Relaxed surfaces of Ir4Ge5 (P-4c2)

Miller indices refer to the conventional cell with roughly a = 5.6 Å, c = 18.4 Å. A slab's termination, or an adsorbate's site, needn't be the most stable one. Unless it was free, the lattice is the bulk crystal's, which may come from another functional.

A (112) slab (60 Ge and 48 Ir atoms), relaxed in r2SCAN:
108
Lattice="7.9811 0 0 0 20.0244 0 0 0 25.5481" pbc="T T F"
Ge 5.977 8.295 7.281
Ir 3.963 7.094 7.672
Ge 0.048 14.296 7.698
Ge 3.842 1.609 7.762
Ir 5.96 2.95 7.949
Ge 1.638 7.539 7.892
Ge 6.114 0.342 8.044
Ir 2.072 13.094 8.115
Ge 4.43 13.366 8.238
Ge 7.441 5.03 8.421
Ir 7.886 9.139 8.377
Ir 3.941 19.216 8.427
Ge 4.549 4.965 8.648
Ge 1.56 19.336 8.745
Ir 2.024 5.268 8.768
Ir 6.075 15.043 8.785
Ge 1.402 10.977 9.016
Ge 4.569 16.933 9.038
Ir 0.038 1.093 9.237
Ge 6.406 10.983 9.15
Ir 3.928 11.126 9.21
Ir 6.056 6.853 9.489
Ir 2.049 17.106 9.538
Ge 1.485 3.008 9.573
Ge 4.23 8.636 9.612
Ge 7.548 16.925 9.553
Ir 3.972 2.912 9.926
Ir 7.875 12.884 9.88
Ge 1.874 14.611 10.014
Ge 6.59 2.83 10.232
Ir 6.124 18.956 10.262
Ir 1.97 9.002 10.434
Ge 4.126 0.5 10.503
Ge 7.646 8.236 10.635
Ge 2.039 6.464 10.846
Ir 7.951 5.05 10.855
Ge 6.063 14.058 11.016
Ir 3.998 15.446 10.988
Ge 3.691 12.274 11.255
Ge 7.958 0.045 11.463
Ir 2.016 1.497 11.486
Ir 5.999 11.545 11.591
Ge 2.604 17.751 11.734
Ge 5.856 5.958 11.811
Ir 3.974 7.562 11.943
Ge 0.458 11.69 11.924
Ir 0.035 17.602 11.933
Ge 5.453 17.496 12.068
Ge 3.43 3.614 12.176
Ir 5.974 3.547 12.431
Ir 1.989 13.538 12.381
Ge 0.56 3.442 12.6
Ge 2.567 9.452 12.774
Ge 5.403 9.452 12.774
Ir 7.938 9.452 12.774
Ir 4.058 19.464 12.774
Ge 0.56 15.461 12.948
Ir 5.974 15.356 13.117
Ir 1.989 5.365 13.167
Ge 3.43 15.289 13.372
Ge 5.453 1.407 13.48
Ir 0.035 1.302 13.615
Ge 0.458 7.214 13.624
Ir 3.974 11.341 13.605
Ge 5.856 12.945 13.737
Ge 2.604 1.153 13.815
Ir 5.999 7.358 13.958
Ir 2.016 17.406 14.062
Ge 7.958 18.858 14.085
Ge 3.691 6.629 14.293
Ge 6.063 4.845 14.532
Ir 3.998 3.457 14.561
Ge 2.039 12.439 14.702
Ir 7.951 13.853 14.693
Ge 7.646 10.667 14.914
Ge 4.126 18.403 15.045
Ir 1.97 9.901 15.115
Ge 6.59 16.074 15.316
Ir 6.124 19.971 15.286
Ge 1.874 4.292 15.534
Ir 3.972 15.991 15.623
Ir 7.875 6.019 15.668
Ge 4.23 10.267 15.936
Ir 2.049 1.797 16.011
Ge 7.548 1.978 15.995
Ge 1.485 15.895 15.975
Ir 6.056 12.05 16.059
Ir 3.928 7.778 16.338
Ir 0.038 17.811 16.311
Ge 6.406 7.92 16.398
Ge 4.569 1.97 16.51
Ge 1.402 7.926 16.532
Ir 6.075 3.86 16.764
Ir 2.024 13.635 16.78
Ge 1.56 19.591 16.803
Ge 4.549 13.938 16.9
Ge 7.441 13.873 17.128
Ir 3.941 19.712 17.121
Ir 7.886 9.764 17.171
Ge 4.43 5.537 17.31
Ir 2.072 5.809 17.434
Ge 6.114 18.561 17.504
Ir 5.96 15.953 17.599
Ge 1.638 11.364 17.656
Ge 3.842 17.294 17.786
Ge 0.048 4.607 17.85
Ir 3.963 11.809 17.876
Ge 5.977 10.608 18.267

A (214) slab (100 Ge and 80 Ir atoms), relaxed in r2SCAN with the first 65 atoms held:
180
Lattice="12.6192 0 0 5.0477 20.957 0 0 0 25.0078" pbc="T T F"
Ge 4.876 7.92 10.491
Ge 10.908 20.622 10.527
Ir 1.262 2.065 10.551
Ge 8.338 12.381 10.587
Ir 3.786 12.543 10.551
Ge 16.37 16.559 10.552
Ge 9.966 3.822 10.674
Ge 11.852 12.425 10.668
Ge 13.835 18.519 10.711
Ge 12.749 4.118 11.213
Ge 15.059 10.494 11.165
Ge 3.541 2.45 11.583
Ge 6.345 17.126 11.583
Ge 6.554 2.615 11.884
Ir 11.357 2.025 12.012
Ge 5.132 10.927 11.952
Ir 13.881 12.504 12.012
Ge 9.422 15.04 12.018
Ir 2.524 4.575 12.051
Ge 10.403 6.91 12.06
Ir 5.048 15.054 12.051
Ge 13.292 15.074 12.08
Ge 16.451 19.258 12.055
Ir 6.31 6.975 12.172
Ir 10.095 9.524 12.21
Ir 8.833 17.453 12.172
Ir 12.619 20.003 12.21
Ge 2.216 7.034 12.287
Ge 7.743 8.9 12.275
Ge 9.282 0.799 12.59
Ir 3.786 8.877 12.566
Ir 6.31 19.356 12.566
Ir 5.048 0.84 12.664
Ge 0.813 0.88 12.738
Ir 12.619 6.079 12.664
Ge 12.448 9.135 12.703
Ir 7.572 11.318 12.664
Ir 15.143 16.557 12.664
Ir 8.833 3.281 12.762
Ge 3.291 13.597 12.799
Ir 11.357 13.759 12.762
Ge 11.322 17.775 12.763
Ge 4.918 5.038 12.886
Ge 6.805 13.641 12.88
Ge 8.787 19.735 12.923
Ge 7.701 5.334 13.424
Ge 10.011 11.71 13.377
Ge 11.113 3.666 13.795
Ge 13.917 18.342 13.795
Ge 1.506 3.831 14.096
Ir 6.31 3.241 14.224
Ge 12.704 12.142 14.163
Ir 8.833 13.72 14.224
Ge 4.375 16.255 14.23
Ir 10.095 5.791 14.263
Ge 5.355 8.125 14.272
Ge 8.245 16.29 14.292
Ir 12.619 16.269 14.263
Ge 11.403 20.473 14.267
Ir 2.524 0.262 14.422
Ir 13.881 8.191 14.383
Ir 5.048 10.74 14.422
Ir 16.405 18.669 14.383
Ge 9.788 8.25 14.498
Ge 2.695 10.116 14.486
Ge 4.143 14.255 7.278
Ge 1.295 0.204 7.353
Ge 5.454 6.293 7.363
Ge 14.373 15.326 7.539
Ge 3.146 7.431 7.645
Ge 7.122 12.802 7.584
Ge 10.898 12.252 7.682
Ge 9.684 20.234 7.749
Ir 12.66 2.117 7.791
Ge 8.494 4.782 7.847
Ir 15.084 12.665 7.813
Ir 6.288 15.027 7.845
Ir 13.987 20.366 7.793
Ge 12.228 4.538 7.874
Ir 3.703 4.737 7.853
Ir 10.084 17.658 7.905
Ir 7.604 6.989 7.959
Ir 11.357 9.689 7.961
Ge 12.076 19.112 8.113
Ir 16.438 16.615 8.182
Ge 6.191 17.411 8.187
Ir 13.803 6.244 8.31
Ge 10.133 7.48 8.278
Ir 5.134 8.745 8.3
Ge 13.296 11.145 8.262
Ge 8.77 15.495 8.261
Ge 15.775 18.948 8.277
Ir 7.525 19.373 8.333
Ge 2.358 2.727 8.401
Ir 10.223 3.238 8.354
Ge 4.085 10.978 8.442
Ir 8.79 11.346 8.389
Ir 12.54 13.916 8.391
Ir 6.388 0.808 8.466
Ge 5.146 2.923 8.813
Ge 7.471 9.301 8.848
Ge 8.729 1.31 9.13
Ge 11.391 15.933 9.199
Ge 12.614 7.959 9.425
Ir 3.711 0.883 9.627
Ge 11.604 1.259 9.688
Ir 6.214 11.328 9.661
Ir 7.579 3.347 9.772
Ir 10.059 13.875 9.776
Ge 8.748 17.862 9.837
Ge 2.879 5.668 9.914
Ir 11.319 5.838 9.868
Ge 10.027 9.883 9.885
Ge 5.77 13.822 9.899
Ge 14.445 13.779 9.911
Ir 13.886 16.171 9.947
Ir 5.004 18.774 9.934
Ge 7.255 5.785 10.135
Ir 2.474 8.205 10.069
Ir 11.383 18.152 10.349
Ir 8.826 7.668 10.393
Ge 6.778 20.537 10.379
Ir 5.09 4.672 10.53
Ir 12.663 10.13 10.496
Ir 7.602 15.364 10.47
Ir 15.129 20.554 10.487
Ge 4.195 2.061 14.731
Ir 11.344 10.106 14.752
Ir 13.898 20.631 14.766
Ir 12.658 2.014 14.91
Ge 8.429 2.15 14.891
Ge 7.471 10.528 14.94
Ir 15.14 12.547 14.898
Ge 6.359 18.886 14.898
Ir 6.363 14.941 15.047
Ge 10.719 15.062 15.007
Ir 10.206 17.679 15.01
Ir 3.804 4.516 15.077
Ge 12.536 6.304 15.06
Ir 7.614 7.111 15.07
Ge 14.33 14.83 15.136
Ge 16.411 20.863 15.384
Ge 4.955 12.944 15.712
Ge 2.585 6.541 15.977
Ge 6.162 4.933 16.064
Ge 8.895 19.517 16.121
Ir 3.815 15.048 16.319
Ir 1.162 4.528 16.398
Ge 9.013 5.226 16.423
Ir 4.968 7.078 16.382
Ir 7.642 17.444 16.41
Ge 1.252 0.394 16.531
Ir 10.184 1.646 16.481
Ir 8.912 9.409 16.506
Ge 7.726 13.36 16.452
Ge 12.177 17.844 16.495
Ge 12.761 9.312 16.602
Ir 12.496 12.076 16.591
Ge 15.698 17.737 16.624
Ir 11.283 20.118 16.569
Ge 10.172 11.393 16.739
Ir 2.573 8.865 16.777
Ge 4.795 9.571 16.849
Ir 3.808 0.885 16.872
Ir 7.672 3.193 16.942
Ir 6.394 11.356 16.866
Ir 5.073 19.159 16.868
Ge 2.93 3.084 17.029
Ge 11.757 3.335 16.985
Ir 11.315 5.769 16.99
Ge 14.659 11.211 17.036
Ir 10.162 13.813 16.969
Ir 13.869 16.268 17.002
Ge 5.5 16.626 17.079
Ge 8.243 0.444 17.181
Ge 7.029 8.164 17.271
Ge 10.66 8 17.414
Ge 12.496 14.353 17.412
Ge 9.168 15.922 17.367
Ge 5.953 1.611 17.465

A (214) slab (100 Ge and 80 Ir atoms), relaxed in r2SCAN with the first 66 atoms held:
180
Lattice="12.6192 0 0 5.0477 20.957 0 0 0 25.3308" pbc="T T F"
Ir 8.833 7.661 10.725
Ir 11.357 18.14 10.725
Ge 6.758 20.54 10.749
Ir 5.048 4.863 10.823
Ir 12.619 10.102 10.823
Ir 7.572 15.342 10.823
Ir 15.143 20.581 10.823
Ir 1.262 2.065 10.921
Ge 4.876 7.92 10.862
Ir 3.786 12.543 10.921
Ge 16.37 16.559 10.922
Ge 10.908 20.622 10.897
Ge 9.966 3.822 11.045
Ge 8.338 12.381 10.958
Ge 11.852 12.425 11.039
Ge 13.835 18.519 11.082
Ge 15.059 10.494 11.536
Ge 12.749 4.118 11.583
Ge 3.541 2.45 11.954
Ge 6.345 17.126 11.954
Ge 6.554 2.615 12.255
Ge 5.132 10.927 12.322
Ir 11.357 2.025 12.383
Ir 2.524 4.575 12.422
Ge 10.403 6.91 12.431
Ir 13.881 12.504 12.383
Ge 9.422 15.04 12.389
Ir 5.048 15.054 12.422
Ge 16.451 19.258 12.426
Ir 6.31 6.975 12.542
Ge 13.292 15.074 12.451
Ir 8.833 17.453 12.542
Ge 7.743 8.9 12.645
Ir 10.095 9.524 12.581
Ir 12.619 20.003 12.581
Ge 2.216 7.034 12.657
Ir 3.786 8.877 12.937
Ir 6.31 19.356 12.937
Ir 5.048 0.84 13.035
Ge 9.282 0.799 12.961
Ir 12.619 6.079 13.035
Ir 7.572 11.318 13.035
Ir 15.143 16.557 13.035
Ge 0.813 0.88 13.109
Ir 8.833 3.281 13.133
Ge 12.448 9.135 13.074
Ir 11.357 13.759 13.133
Ge 11.322 17.775 13.134
Ge 3.291 13.597 13.17
Ge 4.918 5.038 13.256
Ge 6.805 13.641 13.251
Ge 8.787 19.735 13.293
Ge 10.011 11.71 13.747
Ge 7.701 5.334 13.795
Ge 11.113 3.666 14.166
Ge 13.917 18.342 14.166
Ge 1.506 3.831 14.466
Ge 12.704 12.142 14.534
Ir 6.31 3.241 14.595
Ir 10.095 5.791 14.633
Ge 5.355 8.125 14.642
Ir 8.833 13.72 14.595
Ge 4.375 16.255 14.6
Ir 12.619 16.269 14.633
Ge 11.403 20.473 14.637
Ge 8.245 16.29 14.663
Ge 10.385 1.239 7.386
Ge 4.12 14.258 7.638
Ge 1.267 0.171 7.661
Ge 5.416 6.329 7.797
Ge 14.359 15.323 7.913
Ge 3.092 7.502 7.983
Ge 10.888 12.294 8.02
Ge 7.123 12.805 7.955
Ir 12.579 2.057 8.082
Ge 9.68 20.224 8.147
Ir 13.971 20.422 8.081
Ir 3.675 4.732 8.221
Ge 8.482 4.869 8.2
Ir 11.285 9.818 8.224
Ir 15.061 12.667 8.186
Ir 6.269 15.027 8.21
Ge 12.359 4.49 8.341
Ir 7.581 7.044 8.296
Ir 10.047 17.665 8.276
Ge 6.16 17.419 8.548
Ge 12.062 19.089 8.484
Ge 13.288 11.116 8.627
Ge 8.757 15.499 8.639
Ir 16.41 16.624 8.551
Ge 2.346 2.708 8.729
Ir 10.19 3.362 8.664
Ir 13.733 6.371 8.69
Ge 10.242 7.528 8.667
Ir 5.111 8.764 8.68
Ge 15.67 18.93 8.671
Ir 7.495 19.385 8.693
Ir 6.365 0.831 8.835
Ge 4.058 10.985 8.829
Ir 8.793 11.353 8.766
Ir 12.525 13.939 8.77
Ge 5.133 2.959 9.231
Ge 7.467 9.32 9.206
Ge 8.692 1.302 9.582
Ge 11.368 15.94 9.574
Ir 3.704 0.91 9.993
Ir 6.212 11.329 10.032
Ge 11.824 1.049 10.082
Ir 7.557 3.363 10.149
Ge 2.804 5.676 10.246
Ge 10.068 9.861 10.238
Ir 10.051 13.879 10.159
Ge 8.73 17.898 10.217
Ir 11.303 5.788 10.275
Ge 5.755 13.816 10.259
Ge 14.439 13.779 10.28
Ir 13.881 16.177 10.323
Ir 4.977 18.806 10.283
Ir 2.517 8.278 10.376
Ge 7.264 5.807 10.486
Ge 12.778 7.676 10.507
Ir 13.859 8.186 14.732
Ir 16.381 18.653 14.74
Ir 2.493 0.221 14.791
Ir 5.053 10.707 14.786
Ge 9.73 8.226 14.853
Ge 2.707 10.103 14.904
Ge 4.182 2.041 15.105
Ir 11.309 10.082 15.141
Ir 13.895 20.637 15.132
Ir 12.656 2.004 15.265
Ge 8.44 2.161 15.264
Ge 7.454 10.587 15.334
Ir 15.139 12.548 15.261
Ge 6.351 18.872 15.272
Ir 3.813 4.496 15.434
Ir 7.58 7.117 15.429
Ir 6.361 14.937 15.408
Ge 10.725 15.052 15.381
Ir 10.209 17.669 15.382
Ge 12.525 6.28 15.468
Ge 14.319 14.826 15.519
Ge 16.398 20.86 15.745
Ge 4.935 12.957 16.032
Ge 2.594 6.539 16.346
Ge 6.102 4.908 16.456
Ge 8.891 19.494 16.485
Ir 3.812 15.054 16.688
Ir 1.227 4.538 16.759
Ge 8.881 5.258 16.788
Ir 4.968 7.089 16.752
Ir 8.865 9.425 16.754
Ge 7.725 13.367 16.834
Ir 7.635 17.422 16.78
Ge 1.23 0.388 16.895
Ir 10.189 1.656 16.857
Ge 12.837 9.43 16.866
Ge 12.179 17.844 16.868
Ir 11.277 20.11 16.939
Ir 12.51 12.082 16.957
Ge 15.686 17.728 16.993
Ge 10.181 11.359 17.123
Ir 3.795 0.853 17.236
Ir 2.565 8.858 17.164
Ge 4.817 9.546 17.211
Ir 6.34 11.412 17.248
Ir 5.05 19.151 17.229
Ir 7.628 3.18 17.306
Ge 11.785 3.365 17.339
Ir 11.163 5.618 17.263
Ir 10.168 13.791 17.341
Ge 2.91 3.043 17.43
Ge 14.709 11.259 17.441
Ir 13.861 16.265 17.382
Ge 8.235 0.461 17.547
Ge 5.49 16.626 17.467
Ge 7.086 8.091 17.673
Ge 9.165 15.899 17.736
Ge 12.488 14.358 17.807
Ge 5.929 1.582 17.859

A (111) slab (60 Ge and 48 Ir atoms), relaxed in r2SCAN with the first 42 atoms held:
108
Lattice="7.9811 0 0 3.9906 18.7937 0 0 0 26.8256" pbc="T T F"
Ge 6.134 15.981 11.15
Ir 3.991 0.748 11.332
Ir 9.976 10.866 11.489
Ge 1.483 0.838 11.673
Ge 3.677 14.185 11.686
Ir 7.981 2.792 11.776
Ge 1.483 4.746 11.88
Ge 7.667 10.193 11.866
Ir 5.986 13.511 12.064
Ir 3.991 4.836 12.221
Ge 2.144 8.397 12.403
Ge 6.498 4.613 12.493
Ir 9.976 15.676 12.534
Ge 8.295 13.968 12.687
Ir 7.981 7.279 12.751
Ge 8.559 17.703 12.823
Ir 5.986 17.675 12.968
Ge 11.393 17.64 13.112
Ge 3.991 2.491 13.163
Ir 3.991 9.721 13.282
Ir 5.986 1.046 13.439
Ge 5.838 8.151 13.533
Ge 2.571 11.765 13.726
Ge 5.41 11.765 13.726
Ir 7.981 11.765 13.726
Ge 5.838 15.379 13.92
Ir 1.995 3.691 14.013
Ir 3.991 13.809 14.17
Ge 7.981 2.246 14.289
Ge 3.412 5.891 14.34
Ir 5.986 5.856 14.484
Ge 8.559 5.828 14.63
Ir 7.981 16.252 14.701
Ge 8.295 9.563 14.765
Ir 1.995 7.854 14.918
Ge 2.507 0.124 14.959
Ge 10.125 15.133 15.05
Ir 3.991 18.694 15.232
Ir 5.986 10.019 15.389
Ge 7.667 13.338 15.586
Ge 9.464 18.784 15.572
Ir 3.991 1.945 15.676
Ge 2.04 2.761 7.146
Ir 7.968 1.644 7.687
Ge 5.587 1.924 7.812
Ge 8.025 15.497 7.848
Ir 4.022 3.756 7.997
Ge 5.407 5.86 8.115
Ge 2.533 5.734 8.347
Ir 8.049 5.594 8.515
Ge 5.978 9.323 8.531
Ir 10.063 14.409 8.454
Ge 4.429 14.759 8.518
Ge 4.502 18.297 8.578
Ir 6.08 16.489 8.739
Ir 4.024 7.884 8.812
Ge 7.532 18.492 9.108
Ir 9.999 18.647 9.053
Ge 8.015 3.353 9.358
Ir 2.13 1.747 9.504
Ge 9.899 9.072 9.462
Ir 7.878 10.512 9.458
Ge 9.363 12.503 9.743
Ge 6.473 12.548 9.811
Ir 3.957 12.744 9.864
Ge 9.84 16.277 10.023
Ir 5.946 4.553 10.128
Ir 7.915 14.568 10.263
Ge 3.98 3.09 10.354
Ge 7.386 6.776 10.45
Ir 1.965 6.728 10.562
Ge 4.492 6.739 10.849
Ir 4.002 17.257 10.781
Ge 4.33 10.534 10.883
Ir 5.95 8.716 11.022
Ge 6.577 0.874 11.084
Ge 5.521 3.81 15.678
Ge 3.741 9.226 15.81
Ir 9.986 12.678 15.958
Ir 7.937 3.986 16.076
Ge 6.197 7.531 16.342
Ir 6.064 14.941 16.419
Ge 2.246 3.349 16.557
Ir 3.978 6.643 16.624
Ge 4.261 13.194 16.678
Ir 10.026 16.73 16.821
Ge 4.596 17.018 16.926
Ge 7.479 16.93 17.022
Ir 7.878 9.035 17.191
Ir 2.097 0.279 17.308
Ge 7.937 1.574 17.263
Ge 1.72 7.301 17.356
Ir 3.933 10.805 17.567
Ge 6.407 11.01 17.639
Ge 9.438 11.095 17.805
Ir 5.927 2.93 17.869
Ir 7.908 12.972 17.986
Ge 9.628 14.659 18.096
Ge 4.059 1.409 18.228
Ir 1.939 5.074 18.159
Ge 4.44 4.878 18.334
Ir 3.976 15.123 18.256
Ge 7.429 4.922 18.382
Ir 5.928 6.887 18.701
Ge 4.273 8.665 18.761
Ge 6.006 14.047 18.879
Ir 1.929 9.09 19.022
Ge 7.836 8.007 19.554

A (105) slab (80 Ge and 64 Ir atoms), relaxed in r2SCAN with the first 71 atoms held:
144
Lattice="5.6435 0 0 0 33.6676 0 0 0 28.7597" pbc="T T F"
Ir 2.822 30.218 11.444
Ge 1.271 5.767 11.602
Ir 0 23.609 11.635
Ge 1.925 32.463 11.75
Ge 1.107 2.448 11.804
Ge 1.818 9.037 11.778
Ir 0 0.279 12
Ge 0.827 12.232 12.003
Ge 1.925 15.12 12.081
Ge 1.271 21.622 12.239
Ge 1.818 25.188 12.222
Ge 0.827 28.831 12.156
Ge 1.107 18.421 12.364
Ir 2.822 27.45 12.364
Ir 2.822 4.007 12.555
Ir 0 31.024 12.682
Ir 0 7.513 12.769
Ir 2.822 0.837 12.857
Ir 2.822 11.02 12.983
Ge 4.373 20.236 13.141
Ir 0 4.41 13.175
Ge 3.719 13.264 13.289
Ge 4.537 16.917 13.343
Ge 3.825 23.506 13.317
Ir 0 14.748 13.539
Ge 4.817 26.701 13.542
Ge 3.719 29.589 13.621
Ge 4.817 9.632 13.695
Ge 4.373 2.423 13.778
Ge 3.825 5.99 13.761
Ir 2.822 8.252 13.904
Ge 4.537 32.889 13.904
Ir 2.822 18.476 14.095
Ir 0 11.825 14.221
Ir 0 21.982 14.309
Ir 2.822 15.306 14.396
Ir 2.822 25.488 14.523
Ge 1.271 1.037 14.68
Ir 0 18.879 14.714
Ge 1.925 27.733 14.828
Ge 1.818 4.307 14.856
Ge 1.107 31.386 14.882
Ge 0.827 7.502 15.082
Ir 0 29.217 15.078
Ge 1.925 10.39 15.16
Ge 0.827 24.101 15.234
Ge 1.271 16.892 15.317
Ge 1.818 20.458 15.3
Ge 1.107 13.691 15.443
Ir 2.822 22.72 15.443
Ir 2.822 32.945 15.634
Ir 0 2.784 15.848
Ir 0 26.294 15.761
Ir 2.822 29.774 15.935
Ir 2.822 6.29 16.062
Ge 4.373 15.506 16.219
Ir 0 33.348 16.253
Ge 3.719 8.535 16.367
Ge 4.537 12.187 16.422
Ge 3.825 18.776 16.395
Ir 0 10.018 16.617
Ge 4.817 21.971 16.621
Ge 3.719 24.859 16.699
Ge 3.825 1.26 16.84
Ge 4.817 4.902 16.774
Ge 4.373 31.361 16.856
Ir 2.822 3.522 16.982
Ge 4.537 28.159 16.982
Ir 2.822 13.746 17.173
Ir 0 7.095 17.3
Ir 0 17.252 17.387
Ge 3.942 33.164 7.312
Ge 4.441 3.427 7.723
Ir 0.017 31.734 8.321
Ir 2.98 1.483 8.419
Ge 0.945 0.169 8.625
Ge 1.645 10.707 8.711
Ge 1.103 7.297 8.817
Ge 1.598 14.028 8.846
Ge 1.935 3.61 8.953
Ir 0.003 5.127 9.08
Ge 1.205 17.78 9.248
Ge 1.573 30.139 9.201
Ir 2.774 32.26 9.328
Ir 0.012 2.184 9.59
Ir 2.896 8.757 9.627
Ir 2.79 5.699 9.755
Ir 0.09 12.259 9.78
Ir 0.086 9.305 10.027
Ir 2.717 15.865 9.982
Ge 4.164 25.018 10.182
Ge 4.771 14.428 10.417
Ge 4.644 21.677 10.427
Ge 3.738 0.757 10.543
Ge 4.565 7.166 10.495
Ge 3.721 18.005 10.461
Ir 5.641 19.489 10.546
Ge 4.108 28.345 10.462
Ge 4.832 31.814 10.532
Ge 3.872 10.797 10.623
Ge 4.489 3.993 10.844
Ir 2.834 13.024 10.809
Ir 5.64 16.556 11.132
Ir 2.825 23.173 11.16
Ir 2.862 20.093 11.31
Ir 5.621 26.627 11.346
Ir 2.826 10.608 17.5
Ir 0.082 14.166 17.633
Ir 2.819 20.763 17.604
Ge 1.747 33.278 17.895
Ge 1.875 22.95 18.018
Ge 1.143 26.622 17.977
Ge 0.827 2.845 18.164
Ge 1.968 5.665 18.238
Ge 1.912 15.751 18.21
Ge 0.865 19.373 18.156
Ir 5.588 24.436 18.246
Ge 1.699 30.163 18.172
Ge 1.007 12.027 18.304
Ir 2.766 17.956 18.386
Ge 1.26 8.863 18.475
Ir 5.543 21.53 18.783
Ir 2.906 28.054 18.781
Ir 2.789 25.026 18.888
Ir 5.58 31.662 18.913
Ir 2.789 1.499 19.145
Ir 0.048 28.605 19.143
Ge 4.595 10.657 19.203
Ge 4.11 19.611 19.496
Ge 3.7 3.682 19.564
Ir 0.037 5.017 19.563
Ge 4.63 7.226 19.572
Ge 4.632 26.447 19.601
Ge 4.704 0.09 19.713
Ge 3.881 30.098 19.845
Ir 2.794 32.258 19.772
Ge 4.187 23.2 19.928
Ir 2.972 8.868 20.165
Ir 0.082 2.231 20.309
Ir 2.826 5.818 20.467
Ir 0.082 9.036 20.595
Ge 1.493 0.244 20.985
Ge 1.407 3.986 21.379
Ge 1.614 7.542 21.671

A (102) slab (60 Ge and 48 Ir atoms), relaxed in r2SCAN with the first 36 atoms held:
108
Lattice="5.6435 0 0 0 21.5564 0 0 0 27.9708" pbc="T T F"
Ir 0 10.343 11.968
Ir 0 21.121 11.968
Ge 1.271 3.746 12.197
Ge 4.373 14.524 12.197
Ge 4.537 1.774 12.273
Ge 1.107 12.552 12.273
Ge 4.817 8.136 12.432
Ge 0.827 18.914 12.432
Ir 0 5.825 12.503
Ir 0 16.603 12.503
Ir 2.822 6.978 13.212
Ir 2.822 17.756 13.212
Ge 1.925 9.448 13.431
Ge 3.719 20.226 13.431
Ge 1.107 0.834 13.801
Ir 2.822 2.565 13.812
Ge 4.537 11.612 13.801
Ir 2.822 13.343 13.812
Ge 3.825 4.873 14.052
Ge 1.818 15.651 14.052
Ir 0 3.195 14.199
Ir 0 13.973 14.199
Ge 0.827 6.805 14.597
Ge 4.817 17.583 14.597
Ir 0 9.737 14.907
Ir 0 20.515 14.907
Ge 3.719 8.289 15.317
Ge 1.925 19.067 15.317
Ir 2.822 10.608 15.443
Ir 2.822 21.386 15.443
Ge 4.373 1.657 15.595
Ge 1.271 12.435 15.595
Ge 1.818 3.822 15.762
Ge 3.825 14.6 15.762
Ir 2.822 6.13 16.003
Ir 2.822 16.908 16.003
Ge 0.969 0.347 7.245
Ir 5.536 2.493 7.229
Ge 4.674 11.125 7.245
Ir 0.107 13.271 7.229
Ge 4.422 4.6 7.476
Ge 1.221 15.378 7.476
Ge 1.715 7.486 7.808
Ge 3.928 18.264 7.808
Ir 5.501 8.971 7.925
Ir 0.143 19.749 7.925
Ir 2.856 9.982 8.397
Ir 2.788 20.761 8.397
Ge 3.77 1.523 8.541
Ge 1.874 12.301 8.541
Ge 1.071 3.793 8.898
Ir 2.77 5.555 8.935
Ge 4.573 14.571 8.898
Ir 2.874 16.333 8.935
Ir 5.624 6.124 9.165
Ir 0.02 16.903 9.165
Ge 3.917 7.871 9.329
Ge 1.727 18.65 9.329
Ge 0.813 10.071 9.752
Ge 4.83 20.849 9.752
Ir 5.635 1.929 10.156
Ir 0.008 12.707 10.156
Ge 1.93 0.471 10.481
Ir 2.812 2.804 10.541
Ge 3.713 11.249 10.481
Ir 2.832 13.582 10.541
Ge 4.394 4.639 10.705
Ge 1.25 15.417 10.705
Ge 1.73 6.792 10.945
Ge 3.913 17.57 10.945
Ir 2.785 9.069 11.193
Ir 2.858 19.848 11.193
Ir 0.023 7.394 16.77
Ir 5.62 18.172 16.77
Ge 1.381 0.848 17.139
Ge 1.185 9.578 17.071
Ge 4.262 11.626 17.139
Ge 4.459 20.356 17.071
Ir 5.637 2.845 17.377
Ge 4.799 5.204 17.412
Ir 0.007 13.623 17.377
Ge 0.845 15.982 17.412
Ir 2.824 3.927 17.911
Ir 2.82 14.705 17.911
Ge 2.012 6.394 18.233
Ge 3.631 17.172 18.233
Ge 4.54 8.598 18.63
Ge 1.104 19.376 18.63
Ir 2.865 10.372 18.79
Ir 2.778 21.15 18.79
Ge 3.832 1.916 18.954
Ge 1.811 12.695 18.954
Ir 5.552 0.144 19.055
Ir 0.092 10.923 19.055
Ge 0.895 4.17 19.43
Ge 4.748 14.948 19.43
Ir 5.622 6.527 19.591
Ir 0.021 17.305 19.591
Ir 2.964 7.517 20.055
Ir 2.679 18.295 20.055
Ge 1.094 8.981 20.18
Ge 4.549 19.759 20.18
Ge 1.585 1.11 20.451
Ge 4.059 11.888 20.451
Ir 2.7 3.205 20.718
Ge 3.793 5.341 20.651
Ir 2.943 13.984 20.718
Ge 1.85 16.12 20.651
